Relaxed structures from a DFT study of Pd5Al (Pnma)

They can include metastable forms and reference structures, such as a clean host or a free molecule. Learned potentials proposed many of the starting structures, and made any amorphous part.

A crystal (Pd5Al), relaxed in rev-vdW-DF2:
{"group": "Pnma", "cell": {"a": 10.838, "b": 4.003, "c": 8.155}, "sites": [["Al", "4c", 0.0802, 0.25, 0.1146], ["Pd", "4c", 0.043, 0.25, 0.7814], ["Pd", "4c", 0.0698, 0.25, 0.4288], ["Pd", "4c", 0.1644, 0.75, 0.9552], ["Pd", "4c", 0.1837, 0.75, 0.6143], ["Pd", "4c", 0.2036, 0.75, 0.2848]]}
